Relaxed structures: MgGa2Te4

In MgGa2Te4, a fraction x of the Te atoms was replaced by Se. Every composition used one cell of 7 atoms with 4 of these sites, and the atoms and the lattice relaxed.

MgGa2Te4 (I-4), relaxed in MS1 (VASP):
{"group": "I-4", "cell": {"a": 6.228, "c": 11.933}, "sites": [["Ga", "2b", 0, 0, 0.5], ["Ga", "2d", 0, 0.5, 0.75], ["Mg", "2a", 0, 0, 0], ["Te", "8g", 0.2304, 0.2445, 0.3646]]}

MgGa2Te4 (I-4), relaxed in WC (SIESTA):
{"group": "I-4", "cell": {"a": 6.131, "c": 11.849}, "sites": [["Ga", "2b", 0, 0, 0.5], ["Ga", "2d", 0, 0.5, 0.75], ["Mg", "2a", 0, 0, 0], ["Te", "8g", 0.2197, 0.2564, 0.3601]]}

MgGa2Te3Se (P1), relaxed in MS1 (VASP):
7
Lattice="-3.0399 3.0708 5.8122 3.0731 -2.9604 5.772 3.1138 3.0344 -5.7547" pbc="T T T"
Te 1.7 1.523 -1.537
Ga 3.167 3.039 0.046
Mg 6.093 0.128 0.09
Se 4.559 1.653 1.533
Te 1.684 4.502 1.658
Ga 3.17 0.125 2.844
Te 1.453 1.582 4.229

MgGa2Te2Se2 (C2), relaxed in MS1 (VASP):
{"group": "C2", "cell": {"a": 8.377, "b": 11.328, "c": 5.961, "beta": 133.03}, "sites": [["Ga", "2a", 0, 0.4964, 0], ["Ga", "2b", 0, 0.2579, 0.5], ["Mg", "2a", 0, 0.9887, 0], ["Se", "4c", 0.2268, 0.3673, 0.9841], ["Te", "4c", 0.2252, 0.6362, 0.4819]]}

MgGa2Te2Se2 (C2), relaxed in WC (SIESTA):
{"group": "C2", "cell": {"a": 8.325, "b": 11.179, "c": 5.893, "beta": 133.07}, "sites": [["Ga", "2a", 0, 0.4982, 0], ["Ga", "2b", 0, 0.2564, 0.5], ["Mg", "2a", 0, 0.9873, 0], ["Se", "4c", 0.2346, 0.3626, 0.0029], ["Te", "4c", 0.2165, 0.6415, 0.4851]]}

MgGa2TeSe3 (P1), relaxed in MS1 (VASP):
7
Lattice="-3.003 2.9233 5.6242 2.887 -2.8759 5.5388 3.0667 2.9399 -5.5993" pbc="T T T"
Se 1.594 1.509 -1.453
Ga 2.967 2.918 -0.006
Mg 0.056 0.067 0.068
Se 4.374 1.561 1.446
Ga 2.996 0.005 2.728
Te 1.298 1.522 4.009
Se -1.428 1.4 7.078

MgGa2Se4 (I-4), relaxed in MS1 (VASP):
{"group": "I-4", "cell": {"a": 5.79, "c": 10.838}, "sites": [["Ga", "2b", 0, 0, 0.5], ["Ga", "2d", 0, 0.5, 0.75], ["Mg", "2a", 0, 0, 0], ["Se", "8g", 0.2347, 0.2409, 0.3661]]}

MgGa2Se4 (I-4), relaxed in WC (SIESTA):
{"group": "I-4", "cell": {"a": 5.721, "c": 10.84}, "sites": [["Ga", "2b", 0, 0, 0.5], ["Ga", "2d", 0, 0.5, 0.75], ["Mg", "2a", 0, 0, 0], ["Se", "8g", 0.2244, 0.2508, 0.3614]]}
